Relaxed structures: I-4 ZnGa2Te4(100) on Fm-3m GeTe(100)

1 cell of ZnGa2Te4(100) on 4 of GeTe(100), with [010] along [001]; the film is strained by +0.6% and −0.5% in the plane and +0.1% along its normal. The learned potential PET-MAD placed the film on the substrate, for up to three pairs of terminations. DFT then relaxed up to 6 Å on each side of the interface, with the rest of the substrate held and the rest of the film rigid, and the same atoms of each slab alone.

The strained slab of I-4 ZnGa2Te4(100) alone (16 Ga, 32 Te and 8 Zn atoms), relaxed in r2SCAN+rVV10:
56
Lattice="4.2036 4.2036 0 -8.4071 8.4071 0 0 0 38.4" pbc="T T F"
Te -0.127 4.272 6.997
Te -8.283 8.451 7.1
Ga -0.023 2.234 8.497
Zn 0.095 5.756 9.009
Ga -4.271 11.146 9.09
Te -6.154 6.312 10.07
Te -2.226 6.363 10.104
Te 1.984 2.263 10.345
Te -1.966 2.024 10.356
Ga -2.108 4.257 11.708
Zn -6.271 8.425 11.722
Ga -2.091 8.441 11.72
Te 4.072 4.246 13.125
Te 0.137 4.258 13.113
Te -4.191 4.392 13.296
Te -4.185 8.327 13.316
Ga 0.007 2.155 14.702
Zn 0.012 6.36 14.713
Ga -4.194 10.56 14.709
Te -2.234 6.348 16.117
Te -6.168 6.36 16.106
Te 2.115 2.29 16.289
Te 2.12 6.226 16.308
Ga -2.092 4.255 17.701
Zn -6.293 8.462 17.706
Ga -2.094 8.46 17.695
Te 4.072 4.246 19.11
Te 0.137 4.258 19.098
Te -4.191 4.392 19.281
Te -4.185 8.327 19.3
Ga 0.007 2.155 20.687
Zn 0.012 6.36 20.698
Ga -4.194 10.56 20.694
Te -2.234 6.348 22.102
Te -6.168 6.36 22.091
Te 2.115 2.29 22.273
Te 2.12 6.226 22.293
Ga -2.092 4.255 23.686
Zn -6.293 8.462 23.69
Ga -2.094 8.46 23.68
Te 4.072 4.246 25.095
Te 0.137 4.258 25.083
Te -4.191 4.392 25.266
Te -4.185 8.327 25.285
Ga 0.025 2.153 26.668
Zn 0.037 6.339 26.679
Ga -4.192 10.573 26.681
Te -6.162 6.242 28.045
Te -2.213 6.482 28.049
Te 2.109 2.288 28.285
Te 2.15 6.206 28.321
Ga -2.673 4.312 29.309
Zn -5.686 8.393 29.382
Ga -2.171 8.492 29.889
Te 0.013 8.356 31.306
Te -4.207 8.559 31.403
